Relaxed surfaces of Y23Ir20 (P-3m1)

Miller indices refer to the conventional cell with roughly a = 4.8 Å, c = 45.2 Å. A slab's termination, or an adsorbate's site, needn't be the most stable one. Unless it was free, the lattice is the bulk crystal's, which may come from another functional.

A (0001) slab (20 Ir and 23 Y atoms), relaxed in r2SCAN:
43
Lattice="4.8084 0 0 -2.4042 4.1642 0 0 0 58.657" pbc="T T F"
Y 2.404 1.388 7.682
Ir 0 0 8.673
Y 0 2.776 9.589
Ir 2.404 1.388 10.527
Y 0 0 11.565
Ir 0 2.776 12.564
Y 2.404 1.388 13.554
Ir 0 0 14.557
Y 0 2.776 15.532
Ir 2.404 1.388 16.521
Y 0 0 17.532
Ir 0 2.776 18.494
Y 2.404 1.388 19.486
Y 0 2.776 21.417
Ir 2.404 1.388 22.404
Y 0 0 23.369
Ir 0 2.776 24.374
Y 2.404 1.388 25.369
Ir 0 0 26.345
Y 0 2.776 27.345
Ir 2.404 1.388 28.34
Y 0 0 29.329
Ir 0 2.776 30.317
Y 2.404 1.388 31.312
Ir 0 0 32.312
Y 0 2.776 33.288
Ir 2.404 1.388 34.283
Y 0 0 35.288
Ir 0 2.776 36.253
Y 2.404 1.388 37.24
Y 0 2.776 39.171
Ir 2.404 1.388 40.163
Y 0 0 41.125
Ir 0 2.776 42.136
Y 2.404 1.388 43.125
Ir 0 0 44.1
Y 0 2.776 45.103
Ir 2.404 1.388 46.093
Y 0 0 47.092
Ir 0 2.776 48.13
Y 2.404 1.388 49.068
Ir 0 0 49.984
Y 0 2.776 50.975

A (11-20) slab (100 Ir and 115 Y atoms), relaxed in r2SCAN with the first 43 atoms held:
215
Lattice="8.3285 0 0 0 45.1977 0 0 0 24.9169" pbc="T T F"
Y 0 0 12.458
Ir 2.776 0.989 12.458
Y 5.552 1.985 12.458
Ir 0 2.985 12.458
Y 2.776 3.962 12.458
Ir 5.552 4.956 12.458
Y 0 5.962 12.458
Ir 2.776 6.927 12.458
Y 5.552 7.917 12.458
Y 2.776 9.848 12.458
Ir 5.552 10.839 12.458
Y 0 11.802 12.458
Ir 2.776 12.811 12.458
Y 5.552 13.801 12.458
Ir 0 14.779 12.458
Y 2.776 15.78 12.458
Ir 5.552 16.77 12.458
Y 0 17.777 12.458
Ir 2.776 18.786 12.458
Y 5.552 19.71 12.458
Ir 0 20.752 12.458
Y 2.776 21.678 12.458
Y 5.552 23.519 12.458
Ir 0 24.446 12.458
Y 2.776 25.488 12.458
Ir 5.552 26.412 12.458
Y 0 27.421 12.458
Ir 2.776 28.428 12.458
Y 5.552 29.417 12.458
Ir 0 30.419 12.458
Y 2.776 31.397 12.458
Ir 5.552 32.387 12.458
Y 0 33.395 12.458
Ir 2.776 34.359 12.458
Y 5.552 35.349 12.458
Y 2.776 37.28 12.458
Ir 5.552 38.271 12.458
Y 0 39.235 12.458
Ir 2.776 40.242 12.458
Y 5.552 41.236 12.458
Ir 0 42.213 12.458
Y 2.776 43.212 12.458
Ir 5.552 44.209 12.458
Y 2.286 21.556 7.292
Y 6.042 23.642 7.292
Y 0 0 7.574
Y 5.584 1.953 7.574
Y 2.842 3.917 7.592
Y 0.031 5.797 7.63
Y 5.483 7.829 7.598
Y 2.855 9.967 7.595
Y 8.312 12.006 7.631
Y 5.49 13.879 7.619
Y 2.713 15.848 7.584
Y 8.26 17.837 7.576
Y 0.069 27.361 7.576
Y 5.616 29.35 7.584
Y 2.838 31.319 7.619
Y 0.017 33.191 7.631
Y 5.473 35.231 7.595
Y 2.846 37.369 7.598
Y 8.297 39.4 7.63
Y 5.486 41.281 7.592
Y 2.745 43.245 7.574
Y 5.349 19.701 7.656
Y 2.979 25.496 7.656
Ir 2.796 1.006 7.796
Ir 0.071 2.975 7.807
Ir 5.639 4.965 7.824
Ir 2.83 6.982 7.845
Ir 2.71 12.828 7.838
Ir 8.259 14.845 7.832
Ir 5.532 16.832 7.846
Ir 2.68 18.8 7.806
Ir 5.648 26.398 7.806
Ir 2.797 28.366 7.846
Ir 0.07 30.353 7.832
Ir 5.619 32.369 7.838
Ir 5.498 38.215 7.845
Ir 2.689 40.232 7.824
Ir 8.257 42.223 7.807
Ir 5.532 44.191 7.796
Ir 5.513 10.81 7.853
Ir 7.969 21.277 7.939
Ir 0.36 23.92 7.939
Ir 2.815 34.387 7.853
Ir 3.838 21.371 9.756
Ir 4.49 23.826 9.756
Y 4.164 0 10.038
Ir 6.948 0.986 9.985
Ir 4.188 2.979 9.991
Ir 1.417 4.942 10
Ir 6.972 6.918 9.986
Y 1.4 7.923 10.004
Y 6.939 9.855 10.002
Ir 1.366 10.868 9.99
Ir 6.923 12.848 10.001
Ir 4.146 14.825 10.003
Ir 1.364 16.823 9.981
Ir 6.902 18.839 9.986
Y 1.309 19.783 10.019
Y 7.02 25.415 10.019
Ir 1.427 26.358 9.986
Ir 6.964 28.375 9.981
Ir 4.182 30.373 10.003
Ir 1.405 32.35 10.001
Ir 6.962 34.33 9.99
Y 1.389 35.343 10.002
Y 6.929 37.275 10.004
Ir 1.356 38.28 9.986
Ir 6.912 40.255 10
Ir 4.141 42.219 9.991
Ir 1.38 44.211 9.985
Y 1.406 1.968 10.05
Y 6.96 3.926 10.066
Y 4.176 5.934 10.065
Y 4.159 11.844 10.069
Y 1.374 13.859 10.071
Y 6.921 15.825 10.064
Y 4.112 17.812 10.071
Y 4.217 27.386 10.071
Y 1.408 29.373 10.064
Y 6.954 31.339 10.071
Y 4.169 33.353 10.069
Y 4.153 39.264 10.065
Y 1.369 41.272 10.066
Y 6.922 43.23 10.05
Y 6.799 21.761 10.159
Y 1.53 23.437 10.159
Y 4.159 11.844 14.848
Y 1.374 13.859 14.846
Y 4.112 17.812 14.846
Y 6.799 21.761 14.758
Y 1.53 23.437 14.758
Y 4.217 27.386 14.846
Y 6.954 31.339 14.846
Y 4.169 33.353 14.848
Y 4.164 0 14.879
Ir 6.948 0.986 14.931
Y 1.406 1.968 14.867
Ir 4.188 2.979 14.926
Y 6.96 3.926 14.851
Ir 1.417 4.942 14.917
Y 4.176 5.934 14.852
Ir 6.972 6.918 14.931
Y 1.4 7.923 14.913
Y 6.939 9.855 14.914
Ir 1.366 10.868 14.927
Ir 6.923 12.848 14.916
Ir 4.146 14.825 14.914
Y 6.921 15.825 14.853
Ir 1.364 16.823 14.936
Ir 6.902 18.839 14.931
Y 1.309 19.783 14.898
Y 7.02 25.415 14.898
Ir 1.427 26.358 14.931
Ir 6.964 28.375 14.936
Y 1.408 29.373 14.853
Ir 4.182 30.373 14.914
Ir 1.405 32.35 14.916
Ir 6.962 34.33 14.927
Y 1.389 35.343 14.914
Y 6.929 37.275 14.913
Ir 1.356 38.28 14.931
Y 4.153 39.264 14.852
Ir 6.912 40.255 14.917
Y 1.369 41.272 14.851
Ir 4.141 42.219 14.926
Y 6.922 43.23 14.867
Ir 1.38 44.211 14.931
Ir 3.838 21.371 15.161
Ir 4.49 23.826 15.161
Ir 7.969 21.277 16.978
Ir 0.36 23.92 16.978
Ir 2.796 1.006 17.121
Ir 0.071 2.975 17.11
Ir 5.639 4.965 17.093
Ir 2.83 6.982 17.072
Ir 5.513 10.81 17.064
Ir 2.71 12.828 17.079
Ir 8.259 14.845 17.085
Ir 5.532 16.832 17.071
Ir 2.68 18.8 17.111
Ir 5.648 26.398 17.111
Ir 2.797 28.366 17.071
Ir 0.07 30.353 17.085
Ir 5.619 32.369 17.079
Ir 2.815 34.387 17.064
Ir 5.498 38.215 17.072
Ir 2.689 40.232 17.093
Ir 8.257 42.223 17.11
Ir 5.532 44.191 17.121
Y 0 0 17.343
Y 5.584 1.953 17.343
Y 2.842 3.917 17.324
Y 0.031 5.797 17.286
Y 5.483 7.829 17.318
Y 2.855 9.967 17.322
Y 8.312 12.006 17.286
Y 5.49 13.879 17.298
Y 2.713 15.848 17.333
Y 8.26 17.837 17.341
Y 5.349 19.701 17.261
Y 2.979 25.496 17.261
Y 0.069 27.361 17.341
Y 5.616 29.35 17.333
Y 2.838 31.319 17.298
Y 0.017 33.191 17.286
Y 5.473 35.231 17.322
Y 2.846 37.369 17.318
Y 8.297 39.4 17.286
Y 5.486 41.281 17.324
Y 2.745 43.245 17.343
Y 2.286 21.556 17.625
Y 6.042 23.642 17.625

A (10-11) slab (60 Ir and 69 Y atoms), relaxed in r2SCAN with the first 52 atoms held:
129
Lattice="4.8084 0 0 2.4042 45.3891 0 0 0 28.7131" pbc="T T F"
Y 4.808 24.871 11.918
Ir 2.404 10.156 11.956
Ir 2.404 41.653 12.07
Y 2.404 13.106 12.228
Ir 4.808 27.798 12.187
Y 2.404 44.625 12.344
Ir 2.404 16.063 12.5
Y 4.808 30.755 12.46
Ir 4.808 2.208 12.618
Ir 4.808 33.705 12.732
Y 2.404 18.99 12.77
Y 4.808 5.173 12.891
Y 4.808 36.614 13
Y 2.404 22.783 13.119
Ir 4.808 39.563 13.271
Y 4.808 10.988 13.426
Ir 2.404 25.664 13.385
Y 4.808 42.521 13.544
Ir 4.808 13.952 13.7
Y 2.404 28.657 13.66
Ir 2.404 0.093 13.817
Ir 2.404 31.614 13.933
Y 4.808 16.938 13.975
Y 2.404 3.054 14.089
Ir 4.808 19.9 14.248
Y 2.404 34.564 14.205
Ir 2.404 6.006 14.361
Ir 2.404 37.472 14.473
Y 2.404 8.915 14.629
Ir 4.808 23.578 14.586
Y 2.404 40.425 14.745
Ir 2.404 11.865 14.901
Y 4.808 26.541 14.859
Ir 2.404 43.386 15.017
Ir 4.808 29.526 15.134
Y 2.404 14.822 15.174
Y 4.808 0.958 15.29
Ir 2.404 17.815 15.449
Y 4.808 32.491 15.408
Ir 4.808 3.916 15.563
Y 2.404 20.696 15.715
Y 4.808 6.865 15.835
Y 4.808 38.306 15.943
Ir 4.808 9.774 16.103
Y 2.404 24.489 16.064
Ir 4.808 41.271 16.217
Ir 2.404 27.416 16.334
Y 4.808 12.724 16.374
Y 4.808 44.243 16.49
Ir 4.808 15.68 16.647
Y 2.404 30.373 16.606
Ir 2.404 1.826 16.764
Y 4.808 39.6 7.645
Y 2.404 25.865 7.712
Ir 4.808 42.296 8.241
Y 4.808 45.193 8.232
Ir 2.404 28.574 8.299
Y 2.404 31.379 8.342
Ir 2.404 2.807 8.754
Ir 2.404 34.218 8.841
Y 2.404 37.044 8.836
Y 2.404 5.607 8.864
Y 4.808 23.283 8.953
Ir 2.404 39.881 9.132
Y 2.404 11.818 9.256
Ir 4.808 26.033 9.273
Y 2.404 42.897 9.317
Y 4.808 29.079 9.404
Ir 4.808 0.377 9.702
Ir 2.404 14.53 9.795
Ir 4.808 31.949 9.841
Y 4.808 3.346 9.857
Y 2.404 17.365 9.887
Y 4.808 34.892 9.948
Ir 2.404 24.284 10.109
Ir 4.808 37.933 10.166
Ir 4.808 6.336 10.32
Y 4.808 9.254 10.473
Ir 2.404 21.795 10.519
Ir 4.808 12.061 10.747
Y 2.404 27.095 10.745
Y 4.808 40.868 10.663
Y 4.808 15.065 10.917
Ir 4.808 43.836 10.853
Ir 2.404 30.024 10.973
Y 2.404 1.363 11.166
Y 4.808 20.626 11.248
Y 2.404 32.931 11.292
Ir 2.404 4.338 11.416
Ir 4.808 17.878 11.357
Y 2.404 7.238 11.735
Y 2.404 38.701 11.782
Y 4.808 18.549 16.943
Y 2.404 4.792 16.993
Ir 2.404 33.301 17.044
Y 2.404 36.361 17.259
Ir 2.404 39.328 17.385
Ir 4.808 25.586 17.477
Y 2.404 10.514 17.55
Y 4.808 22.835 17.602
Y 2.404 42.234 17.787
Ir 2.404 13.42 17.867
Y 4.808 28.404 17.912
Ir 2.404 45.242 17.955
Y 2.404 16.343 18.106
Ir 4.808 31.392 18.094
Y 4.808 2.722 18.296
Ir 2.404 21.639 18.321
Y 4.808 34.22 18.341
Ir 4.808 37.058 18.378
Ir 4.808 5.659 18.507
Ir 2.404 19.153 18.752
Y 4.808 39.988 18.839
Y 4.808 8.528 18.875
Y 2.404 26.109 18.946
Ir 4.808 42.853 18.877
Ir 4.808 11.495 18.988
Ir 2.404 28.944 19.033
Y 2.404 0.469 19.395
Ir 2.404 3.43 19.363
Y 4.808 14.357 19.443
Ir 4.808 17.403 19.582
Y 2.404 31.662 19.583
Y 4.808 20.158 19.897
Y 2.404 6.322 20.025
Ir 2.404 9.131 19.998
Y 2.404 12.03 20.492
Ir 2.404 14.845 20.547
Y 2.404 17.562 21.14

A (10-11) slab (100 Ir and 115 Y atoms), relaxed in r2SCAN with the first 52 atoms held:
215
Lattice="4.8084 0 0 2.4042 45.3891 0 0 0 37.0064" pbc="T T F"
Ir 4.808 9.774 16.103
Y 2.404 24.489 16.064
Ir 4.808 41.271 16.217
Ir 2.404 27.416 16.334
Y 4.808 12.724 16.374
Y 4.808 44.243 16.49
Ir 4.808 15.68 16.647
Y 2.404 30.373 16.606
Ir 2.404 1.826 16.764
Y 4.808 18.608 16.916
Ir 2.404 33.323 16.878
Y 2.404 4.791 17.037
Y 2.404 36.232 17.146
Y 4.808 22.401 17.266
Ir 2.404 39.181 17.418
Ir 4.808 25.282 17.531
Y 2.404 10.606 17.573
Y 2.404 42.139 17.69
Ir 2.404 13.57 17.846
Y 4.808 28.274 17.807
Ir 2.404 45.1 17.963
Y 2.404 16.556 18.121
Ir 4.808 31.232 18.079
Y 4.808 2.672 18.236
Ir 2.404 19.518 18.394
Y 4.808 34.182 18.351
Ir 4.808 5.624 18.508
Ir 4.808 37.09 18.619
Ir 2.404 23.196 18.733
Y 4.808 8.533 18.776
Y 4.808 40.043 18.891
Ir 4.808 11.483 19.048
Y 2.404 26.159 19.006
Ir 4.808 43.004 19.164
Y 4.808 14.44 19.32
Ir 2.404 29.144 19.281
Y 2.404 0.576 19.437
Ir 4.808 17.433 19.596
Y 2.404 32.108 19.554
Ir 2.404 3.534 19.709
Y 4.808 20.314 19.861
Y 2.404 6.483 19.981
Y 2.404 37.924 20.09
Ir 2.404 9.392 20.249
Y 4.808 24.107 20.211
Ir 2.404 40.889 20.363
Y 2.404 12.342 20.521
Ir 4.808 27.034 20.481
Y 2.404 43.861 20.637
Ir 2.404 15.298 20.793
Y 4.808 29.991 20.753
Ir 4.808 1.444 20.911
Y 4.808 39.62 7.618
Y 2.404 25.838 7.773
Ir 4.808 42.296 8.217
Y 4.808 45.212 8.221
Ir 2.404 28.562 8.316
Y 2.404 31.394 8.349
Ir 2.404 2.801 8.748
Ir 2.404 34.234 8.83
Y 2.404 37.071 8.816
Y 2.404 5.606 8.856
Y 4.808 23.3 9.034
Ir 2.404 39.911 9.106
Y 2.404 11.841 9.249
Ir 4.808 26.071 9.296
Y 2.404 42.914 9.295
Y 4.808 29.108 9.412
Ir 4.808 0.392 9.69
Y 4.808 3.35 9.848
Ir 2.404 14.528 9.834
Ir 4.808 31.985 9.831
Y 2.404 17.371 9.891
Y 4.808 34.911 9.913
Ir 4.808 37.967 10.135
Ir 2.404 24.295 10.227
Ir 4.808 6.324 10.308
Y 4.808 9.245 10.359
Ir 2.404 21.762 10.429
Ir 4.808 12.069 10.745
Y 4.808 40.904 10.65
Y 2.404 27.149 10.778
Ir 4.808 43.854 10.838
Y 4.808 15.043 10.926
Ir 2.404 30.08 10.977
Y 2.404 1.377 11.169
Y 4.808 20.562 11.164
Y 2.404 32.987 11.305
Ir 2.404 4.343 11.412
Ir 4.808 17.855 11.376
Y 2.404 7.246 11.724
Ir 2.404 10.165 11.753
Y 2.404 38.747 11.753
Y 4.808 24.962 11.947
Ir 2.404 41.693 12.07
Ir 4.808 27.886 12.223
Y 2.404 13.098 12.29
Y 2.404 44.639 12.314
Y 4.808 30.817 12.443
Ir 2.404 16.055 12.484
Ir 4.808 2.224 12.636
Y 2.404 18.97 12.801
Ir 4.808 33.771 12.767
Y 4.808 5.14 12.883
Y 4.808 36.651 12.913
Y 2.404 22.698 13.029
Ir 4.808 39.578 13.269
Y 4.808 10.933 13.381
Ir 2.404 25.703 13.396
Y 4.808 42.556 13.555
Ir 4.808 13.91 13.708
Y 2.404 28.721 13.687
Ir 2.404 0.104 13.836
Y 4.808 16.882 13.988
Ir 2.404 31.66 13.961
Y 2.404 3.063 14.104
Ir 4.808 19.918 14.248
Y 2.404 34.611 14.228
Ir 2.404 6.018 14.379
Ir 2.404 37.495 14.433
Y 2.404 8.921 14.639
Ir 4.808 23.567 14.609
Y 2.404 40.434 14.741
Ir 2.404 11.836 14.91
Y 4.808 26.561 14.871
Ir 2.404 43.39 15.018
Ir 4.808 29.547 15.141
Y 2.404 14.814 15.183
Y 4.808 0.957 15.288
Y 4.808 32.504 15.411
Ir 2.404 17.813 15.454
Ir 4.808 3.915 15.578
Y 2.404 20.691 15.72
Y 4.808 6.864 15.83
Y 4.808 38.298 15.925
Ir 4.808 32.946 21.05
Y 2.404 18.239 21.112
Y 4.808 4.401 21.192
Y 4.808 35.845 21.284
Y 2.404 22.02 21.416
Ir 4.808 38.801 21.537
Y 4.808 10.217 21.712
Ir 2.404 24.892 21.677
Y 4.808 41.746 21.839
Y 2.404 27.889 21.94
Ir 4.808 13.167 21.988
Ir 4.808 44.715 22.09
Ir 2.404 30.87 22.212
Y 4.808 16.149 22.262
Y 2.404 2.264 22.382
Ir 4.808 19.158 22.537
Ir 2.404 5.224 22.639
Y 2.404 33.817 22.569
Ir 2.404 36.71 22.733
Y 2.404 8.115 22.884
Ir 4.808 22.778 22.892
Y 4.808 25.815 23.143
Y 2.404 39.683 23.07
Ir 2.404 11.049 23.174
Ir 2.404 42.608 23.304
Y 2.404 13.983 23.443
Ir 4.808 28.777 23.413
Y 4.808 0.184 23.615
Y 4.808 31.737 23.715
Ir 2.404 16.999 23.751
Ir 4.808 3.116 23.861
Y 2.404 20.012 24.126
Y 4.808 6.078 24.172
Y 4.808 37.54 24.201
Ir 4.808 8.946 24.343
Y 2.404 23.733 24.338
Ir 4.808 40.476 24.541
Ir 2.404 26.643 24.644
Y 4.808 11.879 24.691
Y 2.404 29.596 24.826
Y 4.808 43.452 24.762
Ir 4.808 14.811 24.912
Ir 2.404 1.003 25.096
Y 4.808 17.732 25.195
Y 2.404 3.977 25.293
Ir 2.404 32.541 25.338
Y 2.404 35.621 25.567
Ir 2.404 38.562 25.69
Y 2.404 9.686 25.83
Ir 4.808 24.847 25.762
Y 4.808 22.142 25.996
Y 2.404 41.466 26.101
Ir 2.404 12.596 26.159
Y 4.808 27.659 26.199
Ir 2.404 44.449 26.261
Y 2.404 15.529 26.361
Ir 4.808 30.63 26.365
Y 4.808 1.92 26.619
Y 4.808 33.464 26.637
Ir 2.404 20.922 26.723
Ir 4.808 36.31 26.663
Ir 4.808 4.858 26.812
Ir 2.404 18.386 26.92
Y 4.808 39.21 27.141
Y 4.808 7.731 27.188
Y 2.404 25.345 27.241
Ir 4.808 42.109 27.181
Ir 4.808 10.684 27.294
Ir 2.404 28.206 27.288
Ir 2.404 2.649 27.676
Y 4.808 13.562 27.727
Y 4.808 45.044 27.711
Ir 4.808 16.604 27.837
Y 2.404 30.904 27.845
Y 4.808 19.377 28.113
Y 2.404 5.526 28.323
Ir 2.404 8.344 28.293
Y 2.404 11.247 28.777
Ir 2.404 14.09 28.82
Y 2.404 16.822 29.362

A (11-21) slab (100 Ir and 115 Y atoms), relaxed in r2SCAN with the first 77 atoms held:
215
Lattice="8.3285 0 0 4.1642 45.2616 0 0 0 27.2064" pbc="T T F"
Ir 1.388 4.566 11.466
Y 4.164 5.571 11.519
Ir 6.94 6.534 11.57
Y 1.388 7.523 11.623
Y 6.94 9.451 11.725
Ir 1.388 10.44 11.778
Y 4.164 11.402 11.829
Ir 6.94 12.41 11.883
Y 1.388 13.398 11.935
Ir 4.164 14.375 11.987
Y 6.94 15.375 12.041
Ir 9.717 16.363 12.093
Y 4.164 17.369 12.147
Ir 6.94 18.376 12.2
Y 9.717 19.299 12.249
Ir 4.164 20.34 12.305
Y 6.94 21.265 12.354
Y 9.717 23.103 12.452
Ir 4.164 24.028 12.501
Y 6.94 25.069 12.556
Ir 9.717 25.992 12.605
Y 4.164 26.999 12.659
Ir 6.94 28.004 12.712
Y 9.717 28.993 12.765
Ir 4.164 29.993 12.818
Y 6.94 30.969 12.87
Ir 9.717 31.958 12.923
Y 4.164 32.965 12.976
Ir 6.94 33.927 13.027
Y 9.717 34.916 13.08
Y 6.94 36.844 13.183
Ir 9.717 37.833 13.235
Y 4.164 38.797 13.286
Ir 6.94 39.802 13.34
Y 9.717 40.794 13.393
Ir 4.164 41.77 13.445
Y 6.94 42.768 13.498
Ir 9.717 43.763 13.551
Y 4.164 44.751 13.603
Ir 2.776 0.476 13.656
Y 5.552 1.472 13.709
Ir 8.328 2.47 13.762
Y 2.776 3.446 13.814
Ir 5.552 4.438 13.866
Y 8.328 5.443 13.92
Ir 2.776 6.406 13.971
Y 5.552 7.395 14.024
Y 2.776 9.323 14.126
Ir 5.552 10.313 14.179
Y 8.328 11.275 14.23
Ir 2.776 12.282 14.284
Y 5.552 13.27 14.336
Ir 8.328 14.247 14.388
Y 2.776 15.247 14.441
Ir 5.552 16.235 14.494
Y 8.328 17.241 14.547
Ir 2.776 18.248 14.601
Y 5.552 19.171 14.65
Ir 8.328 20.212 14.705
Y 2.776 21.137 14.755
Y 5.552 22.975 14.852
Ir 8.328 23.9 14.902
Y 2.776 24.941 14.957
Ir 5.552 25.864 15.006
Y 8.328 26.871 15.06
Ir 2.776 27.877 15.113
Y 5.552 28.865 15.166
Ir 8.328 29.865 15.219
Y 11.105 30.842 15.271
Ir 5.552 31.83 15.324
Y 8.328 32.838 15.377
Ir 11.105 33.8 15.428
Y 5.552 34.789 15.481
Y 11.105 36.717 15.583
Ir 5.552 37.706 15.636
Y 8.328 38.669 15.687
Ir 11.105 39.674 15.741
Y 9.933 23.847 7.538
Y 6.993 25.659 7.653
Y 4.139 27.425 7.778
Y 9.741 29.385 7.867
Ir 4.287 24.556 8.047
Ir 9.711 26.442 7.981
Y 6.981 31.297 8.006
Ir 6.944 28.421 8.069
Y 4.168 33.144 8.146
Ir 4.219 30.337 8.187
Y 9.618 35.136 8.203
Ir 9.775 32.298 8.289
Y 6.979 37.235 8.323
Ir 6.96 34.28 8.427
Y 4.115 39.248 8.468
Y 9.637 41.121 8.532
Ir 9.645 38.065 8.62
Y 6.899 43.079 8.619
Ir 6.841 40.072 8.709
Y 4.156 45.027 8.727
Y 5.573 1.711 8.832
Ir 4.084 42.052 8.797
Ir 9.691 44.012 8.894
Ir 2.79 0.759 9.005
Y 2.83 3.672 8.968
Ir 8.393 2.727 9.127
Y 8.355 5.548 9.126
Ir 5.64 4.708 9.245
Y 5.498 7.569 9.179
Y 2.848 9.649 9.285
Ir 2.818 6.714 9.38
Y 8.319 11.655 9.442
Y 5.52 13.53 9.512
Ir 5.528 10.49 9.583
Ir 2.715 12.478 9.647
Y 2.786 15.468 9.589
Y 8.376 17.395 9.73
Ir 8.299 14.488 9.761
Y 5.516 19.233 9.829
Ir 5.612 16.444 9.852
Y 2.696 21.139 9.859
Y 5.681 23.26 9.911
Ir 8.357 24.332 9.901
Ir 2.809 18.379 9.963
Ir 8.434 21.802 10.194
Y 2.823 25.277 10.22
Ir 5.6 26.223 10.155
Ir 2.789 28.204 10.246
Y 8.336 27.274 10.28
Y 5.558 29.177 10.376
Ir 8.345 30.203 10.356
Y 11.112 31.123 10.489
Ir 5.572 32.132 10.472
Y 8.326 33.119 10.593
Ir 11.122 34.085 10.557
Y 5.542 35.089 10.645
Y 11.08 36.998 10.729
Ir 5.51 38.003 10.764
Y 8.305 38.969 10.899
Ir 11.066 39.965 10.88
Y 5.524 40.973 11.006
Ir 8.298 41.92 10.981
Y 11.079 42.924 11.094
Ir 5.54 43.907 11.082
Ir 6.943 0.612 11.187
Y 8.322 44.888 11.187
Y 1.398 1.589 11.308
Ir 4.178 2.606 11.302
Y 6.943 3.54 11.432
Y 5.55 40.7 15.774
Ir 8.315 41.634 15.904
Y 11.094 42.651 15.898
Ir 5.55 43.628 16.02
Y 8.335 44.614 16.019
Ir 6.953 0.332 16.124
Y 1.413 1.316 16.112
Ir 4.195 2.32 16.226
Y 6.969 3.267 16.2
Ir 1.427 4.275 16.326
Y 4.188 5.27 16.308
Ir 6.983 6.237 16.443
Y 1.412 7.242 16.477
Y 6.951 9.151 16.562
Ir 1.37 10.155 16.649
Y 4.166 11.121 16.613
Ir 6.92 12.108 16.735
Y 1.38 13.117 16.717
Y 6.934 15.063 16.83
Ir 4.148 14.037 16.85
Y 4.157 16.966 16.927
Ir 9.704 16.036 16.961
Y 9.669 18.963 16.986
Ir 4.058 22.437 17.013
Ir 6.893 18.016 17.052
Ir 9.683 25.861 17.243
Ir 4.136 19.908 17.305
Y 6.812 20.98 17.295
Y 9.796 23.101 17.347
Y 6.977 25.006 17.377
Ir 6.881 27.796 17.354
Ir 4.194 29.752 17.445
Y 4.117 26.845 17.476
Y 9.706 28.772 17.618
Ir 9.778 31.762 17.559
Ir 6.965 33.75 17.623
Y 6.973 30.71 17.695
Y 4.173 32.585 17.764
Ir 9.675 37.526 17.827
Y 9.645 34.591 17.922
Y 6.995 36.671 18.028
Ir 6.853 39.532 17.961
Y 4.138 38.692 18.08
Ir 4.099 41.513 18.079
Y 9.663 40.568 18.239
Ir 9.702 43.481 18.202
Ir 2.802 0.228 18.313
Ir 8.408 2.188 18.409
Y 6.92 42.529 18.374
Ir 5.652 4.168 18.498
Y 4.172 44.474 18.479
Y 5.594 1.161 18.587
Ir 2.848 6.175 18.586
Y 2.856 3.119 18.674
Y 8.378 4.992 18.739
Ir 5.532 9.96 18.779
Y 5.514 7.005 18.883
Ir 2.718 11.942 18.918
Y 2.875 9.104 19.003
Ir 8.273 13.903 19.02
Y 8.324 11.096 19.061
Ir 5.549 15.819 19.138
Y 5.511 12.943 19.2
Ir 2.782 17.798 19.226
Ir 8.206 19.684 19.159
Y 2.752 14.855 19.339
Y 8.354 16.815 19.429
Y 5.5 18.581 19.553
Y 2.56 20.393 19.668
